Relaxed structures: SrRh6GeAs3

One point defect at a time was put into SrRh6GeAs3: As vacancy; Rh vacancy (12-fold site); Sr interstitial. The perfect cell has 33 atoms. Its lattice was held, and the atoms relaxed.

SrRh6GeAs3 (P-6m2), relaxed in r2SCAN:
{"group": "P-6m2", "cell": {"a": 7.227, "c": 3.837}, "sites": [["As", "3k", 0.3831, 0.1915, 0.5], ["Ge", "1c", "1/3", "2/3", 0], ["Rh", "3j", 0.5354, 0.0708, 0], ["Rh", "3k", 0.2022, 0.4043, 0.5], ["Sr", "1a", 0, 0, 0]]}

SrRh6GeAs3 (P-6m2), relaxed in PBEsol:
{"group": "P-6m2", "cell": {"a": 7.175, "c": 3.82}, "sites": [["As", "3k", 0.3841, 0.192, 0.5], ["Ge", "1c", "1/3", "2/3", 0], ["Rh", "3j", 0.5356, 0.0711, 0], ["Rh", "3k", 0.2021, 0.4041, 0.5], ["Sr", "1a", 0, 0, 0]]}

A neutral As vacancy in SrRh6GeAs3 (P-6m2), 33-atom cell, relaxed in r2SCAN:
32
Lattice="7.2271 0 3.8373 -3.6135 6.2588 3.8373 -3.6135 -6.2588 3.8373" pbc="T T T"
Rh -1.408 -3.326 3.827
Ge 3.596 -2.076 3.837
Sr 0.026 -0.015 3.837
Rh -3.609 0.426 3.841
Rh -2.173 2.912 3.834
Rh 2.176 2.882 3.847
Ge -3.614 -2.107 3.854
Rh 3.579 0.418 3.885
As -1.378 -5.064 5.738
As -5.148 1.222 5.748
As 5.131 1.213 5.747
As -3.591 3.873 5.725
Rh -1.408 5.016 5.708
Rh -3.577 -3.744 5.754
Rh 3.651 -3.672 5.754
As 0.083 -2.533 5.774
Rh -5.059 -1.252 5.756
Rh -2.16 -1.289 5.758
Rh 2.179 -1.289 5.804
Rh 5.055 -1.246 5.752
As -2.098 1.208 5.765
As 2.077 1.174 5.787
Rh -0.007 2.504 5.759
As 3.595 3.847 5.764
Rh 1.392 4.933 5.758
Sr 3.499 -6.159 7.6
Rh -3.632 0.443 7.62
Rh -2.186 2.951 7.627
Rh 1.414 -3.335 7.729
Ge -3.596 -2.076 7.658
Sr -0.144 0.05 7.749
Rh 2.189 2.909 7.675

A neutral As vacancy in SrRh6GeAs3 (P-6m2), 33-atom cell, relaxed in PBEsol:
32
Lattice="7.1749 0 3.8203 -3.5875 6.2137 3.8203 -3.5875 -6.2137 3.8203" pbc="T T T"
Rh -1.4 -3.305 3.808
Ge -3.589 -2.091 3.835
Ge 3.57 -2.061 3.82
Sr 0.024 -0.014 3.82
Rh -3.582 0.426 3.826
Rh -2.16 2.889 3.815
Rh 2.162 2.865 3.833
Rh 3.558 0.421 3.858
As -1.37 -5.021 5.715
Rh -3.552 -3.72 5.729
Rh 3.61 -3.658 5.727
As 0.076 -2.516 5.746
Rh -2.142 -1.278 5.732
Rh -5.019 -1.244 5.73
Rh 5.014 -1.241 5.727
As -5.106 1.216 5.725
As -2.087 1.203 5.741
As 5.09 1.206 5.72
Rh -0.006 2.492 5.734
As -3.568 3.836 5.705
As 3.569 3.814 5.736
Rh 1.385 4.917 5.734
Rh -1.403 4.977 5.687
Rh 2.163 -1.274 5.774
As 2.069 1.172 5.756
Sr 3.481 -6.123 7.571
Ge -3.571 -2.06 7.626
Rh -3.6 0.441 7.597
Rh -2.173 2.922 7.603
Rh 2.173 2.888 7.641
Rh 1.406 -3.316 7.684
Sr -0.132 0.047 7.71

A neutral Rh vacancy (12-fold site) in SrRh6GeAs3 (P-6m2), 33-atom cell, relaxed in r2SCAN:
32
Lattice="7.2271 0 3.8373 -3.6135 6.2588 3.8373 -3.6135 -6.2588 3.8373" pbc="T T T"
Rh -1.416 -3.327 3.839
Rh 1.429 -3.339 3.838
Ge 3.614 -2.087 3.837
Sr 0.001 0 3.837
Rh 3.606 0.432 3.837
Rh -2.206 2.905 3.822
Rh 2.173 2.89 3.836
Ge -3.66 -2.046 3.895
Rh -3.619 0.458 3.853
Rh -3.614 -3.712 5.733
As 5.19 1.206 5.735
Rh -0.011 2.53 5.749
As 3.58 3.807 5.746
Rh -1.422 4.994 5.734
Rh 1.411 4.999 5.731
As -1.533 -5.054 5.751
As 1.537 -5.06 5.756
Rh 3.603 -3.721 5.781
As -0.003 -2.404 5.761
Rh -2.206 -1.273 5.779
Rh 2.192 -1.266 5.778
Rh 5.03 -1.255 5.763
As -2.063 1.161 5.776
As 2.081 1.193 5.76
As -5.12 1.255 5.766
As -3.606 3.86 5.752
Ge -3.672 -2.066 7.617
Sr -7.163 -0.052 7.636
Rh 1.41 -3.362 7.67
Sr 0.077 -0.029 7.714
Rh -3.611 0.46 7.679
Rh 2.186 2.91 7.675

A neutral Rh vacancy (12-fold site) in SrRh6GeAs3 (P-6m2), 33-atom cell, relaxed in PBEsol:
32
Lattice="7.1749 0 3.8203 -3.5875 6.2137 3.8203 -3.5875 -6.2137 3.8203" pbc="T T T"
Rh -1.409 -3.306 3.826
Rh 1.419 -3.315 3.82
Sr 0 0 3.82
Rh 3.58 0.429 3.821
Rh -3.589 0.456 3.828
Rh -2.189 2.88 3.813
Rh 2.159 2.874 3.815
Ge -3.644 -2.03 3.883
As -1.518 -5.013 5.727
As 1.522 -5.021 5.73
Rh -3.592 -3.686 5.712
As -0.005 -2.392 5.734
Rh -2.191 -1.26 5.749
Rh 2.174 -1.256 5.749
Rh 4.993 -1.252 5.741
As -5.077 1.221 5.74
As -2.053 1.165 5.747
As 2.072 1.193 5.731
As 5.14 1.196 5.714
Rh -0.007 2.516 5.72
As -3.584 3.823 5.73
As 3.579 3.786 5.721
Rh -1.413 4.959 5.712
Rh 1.407 4.96 5.705
Rh 3.583 -3.699 5.756
Rh 1.398 -3.343 7.634
Ge -3.652 -2.043 7.578
Sr -7.121 -0.047 7.609
Rh -3.58 0.461 7.647
Rh 2.177 2.886 7.641
Ge 0.005 4.14 7.641
Sr 0.068 -0.023 7.672

A neutral Sr interstitial in SrRh6GeAs3 (P-6m2), 33-atom cell, relaxed in r2SCAN:
34
Lattice="7.2271 0 3.8373 -3.6135 6.2588 3.8373 -3.6135 -6.2588 3.8373" pbc="T T T"
Rh -2.29 3.103 3.633
Rh -1.255 -3.4 3.799
Ge -3.416 -2.037 3.837
Sr 0.802 -1.059 3.807
Rh 3.588 0.355 3.792
Sr -3.54 6.193 3.819
Rh -3.515 0.516 3.875
Sr -0.459 1.126 3.867
Rh 2.158 2.832 3.883
Ge 3.671 -2.111 3.954
Rh -3.56 -3.711 5.533
As -3.666 3.721 5.528
Rh -4.971 -1.264 5.645
As 5.06 1.165 5.573
Rh -1.33 4.876 5.565
As -1.535 -5.145 5.726
Rh -2.064 -1.277 5.732
As 3.613 3.886 5.651
Rh 5.146 -1.246 5.78
As 2.06 1.145 5.786
As -5.117 1.153 5.756
Rh 1.44 4.939 5.756
As 1.615 -5.17 5.861
Rh 3.704 -3.771 5.867
As -0.018 -2.557 5.939
Rh 0.001 2.572 5.947
Rh 2.29 -1.326 5.979
As -2.168 1.126 5.984
Ge -3.55 -2.122 7.558
Rh 2.16 2.846 7.637
Rh 1.45 -3.4 7.675
Sr 0.036 -0.001 7.693
Rh -3.625 0.35 7.712
Rh -2.015 2.626 7.879

A neutral Sr interstitial in SrRh6GeAs3 (P-6m2), 33-atom cell, relaxed in PBEsol:
34
Lattice="7.1749 0 3.8203 -3.5875 6.2137 3.8203 -3.5875 -6.2137 3.8203" pbc="T T T"
Rh -2.269 3.067 3.624
Rh -1.247 -3.379 3.785
Ge -3.394 -2.024 3.82
Sr 0.793 -1.043 3.79
Rh 3.561 0.357 3.779
Sr -3.521 6.144 3.806
Ge 3.64 -2.092 3.937
Rh -3.494 0.512 3.855
Sr -0.451 1.111 3.851
Rh 2.146 2.808 3.861
Rh -3.534 -3.688 5.514
As -3.627 3.684 5.519
Rh -1.324 4.841 5.543
Rh -4.938 -1.258 5.623
As 5.022 1.168 5.559
As 3.585 3.855 5.628
As -1.517 -5.104 5.7
Rh -2.045 -1.265 5.702
As -5.083 1.143 5.731
Rh 1.425 4.901 5.73
As 1.6 -5.133 5.833
Rh 3.673 -3.745 5.838
Rh 5.113 -1.236 5.759
As 2.052 1.141 5.761
As -0.009 -2.545 5.902
Rh 2.27 -1.314 5.947
As -2.154 1.134 5.942
Rh -0.001 2.549 5.917
Ge -3.523 -2.112 7.524
Rh 1.445 -3.373 7.641
Rh 2.148 2.83 7.603
Sr 0.029 -0.004 7.655
Rh -3.594 0.348 7.678
Rh -2.01 2.618 7.837
